Relaxed point defects in KRbCu2Te2 (P-3m1)

Each is one defect in a periodic cell, named by the atoms that it adds and removes. Nearby atoms may have rearranged, and its site needn't be the most stable one. Unless it was free, the lattice is the bulk crystal's, which may come from another functional.

One interstitial H atom (Cu18HK9Rb9Te18, charge +1), relaxed in r2SCAN:
55
Lattice="6.6788 -3.856 -10.41 0 7.712 -10.41 6.6788 3.856 10.41" pbc="T T T"
K 6.698 3.874 -20.763
Rb 6.669 3.866 -15.601
Te 6.675 -1.282 -12.923
Cu 6.624 1.262 -12.929
Te 8.899 2.435 -12.914
Te 4.437 2.572 -12.917
Cu 9.403 4.837 -12.895
Cu 4.351 5.105 -12.892
H 7.929 5.612 -12.868
Te 2.208 6.458 -12.919
Te 11.226 6.494 -12.916
Te 6.396 6.608 -12.911
K 4.454 0.002 -10.394
K 6.68 3.847 -10.411
K 8.895 -0.039 -10.346
Te 8.901 5.136 -7.951
Cu 6.676 6.425 -7.951
Cu 6.659 -1.277 -7.877
Te 6.673 1.286 -7.897
Cu 4.446 2.57 -7.947
Cu 8.898 2.57 -7.919
Te 4.449 5.133 -7.933
Cu 2.223 6.428 -7.876
Cu 11.125 6.427 -7.917
Rb 4.363 0.043 -5.298
Rb 2.221 3.824 -5.253
Rb 4.516 7.675 -5.265
Rb 8.893 0.009 -5.192
Rb 6.678 3.87 -5.242
Rb 11.11 3.869 -5.227
Rb 8.891 7.708 -5.24
Cu 2.207 1.294 -2.497
Cu 11.125 1.34 -2.518
Cu 6.682 1.414 -2.48
Te 4.424 2.565 -2.51
Te 8.912 2.608 -2.505
Cu 4.495 5.117 -2.52
Cu 8.896 5.161 -2.498
Te 6.679 6.431 -2.516
Cu 6.713 8.976 -2.52
K 8.914 0.004 -0.001
K 6.661 3.872 0.021
K 8.883 7.72 0.02
K 4.349 0.052 0.104
K 4.528 7.669 0.077
Te 6.677 1.282 2.474
Te 11.122 1.279 2.508
Cu 4.446 2.568 2.533
Cu 8.9 2.572 2.461
Te 4.441 5.132 2.538
Te 8.89 5.143 2.456
Cu 6.664 6.432 2.513
Te 6.676 9.002 2.542
Te 2.209 1.287 2.586
Rb 6.695 3.866 5.162

One interstitial H atom (Cu18HK9Rb9Te18, atomic moments summing to 0.7 μB), relaxed in r2SCAN:
55
Lattice="6.6788 -3.856 -10.41 0 7.712 -10.41 6.6788 3.856 10.41" pbc="T T T"
Rb 6.694 3.863 -15.614
Te 6.677 -1.277 -12.904
Cu 6.679 1.286 -12.899
Te 4.455 2.573 -12.922
Te 8.901 2.575 -12.904
Cu 4.456 5.139 -12.894
Cu 8.908 5.143 -12.878
Te 2.233 6.428 -12.901
Te 6.678 6.43 -12.91
Te 11.134 6.429 -12.861
K 6.675 3.853 -10.414
K 8.912 7.705 -10.416
K 13.35 7.706 -10.417
Cu 6.676 -1.289 -7.938
Te 6.674 1.278 -7.905
Cu 4.448 2.566 -7.92
Cu 8.901 2.568 -7.938
Te 4.447 5.13 -7.91
Te 8.904 5.133 -7.902
Cu 2.219 6.42 -7.928
Cu 6.676 6.414 -7.899
Cu 11.126 6.424 -7.901
Rb 4.455 -0.006 -5.2
Rb 8.908 -0.005 -5.189
Rb 11.128 3.836 -5.201
Rb 2.224 3.855 -5.197
Rb 6.68 3.851 -5.199
Rb 4.445 7.674 -5.176
Rb 8.906 7.709 -5.185
Cu 2.226 1.284 -2.48
Cu 6.68 1.285 -2.493
Cu 11.132 1.283 -2.467
Te 4.452 2.574 -2.512
Te 8.905 2.575 -2.498
Cu 4.453 5.141 -2.481
Cu 8.908 5.139 -2.484
Te 6.683 6.425 -2.492
Cu 6.68 8.996 -2.467
K 4.462 0.005 -0.003
K 6.677 3.843 0
K 2.227 3.855 -0.007
K 11.129 3.855 -0.003
K 4.453 7.72 -0.007
K 8.904 7.708 -0.004
Te 2.203 1.265 2.438
Te 4.449 5.164 2.447
Te 6.715 1.252 2.501
Te 11.128 1.275 2.51
Cu 8.907 2.567 2.516
Te 8.903 5.133 2.503
Cu 6.677 6.427 2.494
Te 6.672 8.991 2.516
Cu 4.456 2.566 2.863
H 4.51 2.551 4.409
Rb 6.709 3.878 5.238
